Relaxed surfaces of U2PdC2 (I4/mmm)

Miller indices refer to the conventional cell with roughly a = 3.5 Å, c = 12.9 Å. A slab's termination, or an adsorbate's site, needn't be the most stable one. Unless it was free, the lattice is the bulk crystal's, which may come from another functional.

A (001) slab with C2U2 beyond the crystal's formula (4 C, 1 Pd and 4 U atoms, net moment 7.1 μB), relaxed in r2SCAN+rVV10:
9
Lattice="3.514 0 0 0 3.514 0 0 0 24.3289" pbc="T T F"
U 0 0 7.67
C 1.757 1.757 7.933
C 0 0 10.015
U 1.757 1.757 10.265
Pd 0 0 12.164
U 1.757 1.757 14.064
C 0 0 14.314
C 1.757 1.757 16.396
U 0 0 16.659

A (001) slab (8 C, 4 Pd and 8 U atoms, net moment 14.3 μB), relaxed in r2SCAN+rVV10:
20
Lattice="3.514 0 0 0 7.0279 0 0 0 28.1313" pbc="T T F"
Pd 0 0 7.808
U 1.757 1.768 9.557
U 1.757 5.26 9.557
C 0 0 9.902
C 0 3.514 9.868
C 1.757 1.722 11.923
C 1.757 5.306 11.923
U 0 0 12.156
U 0 3.514 12.167
Pd 1.757 1.757 14.066
Pd 1.757 5.271 14.066
U 0 0 15.964
U 0 3.514 15.975
C 1.757 1.792 16.209
C 1.757 5.236 16.209
C 0 3.514 18.229
C 0 0 18.263
U 1.757 1.746 18.575
U 1.757 5.282 18.575
Pd 0 3.514 20.324
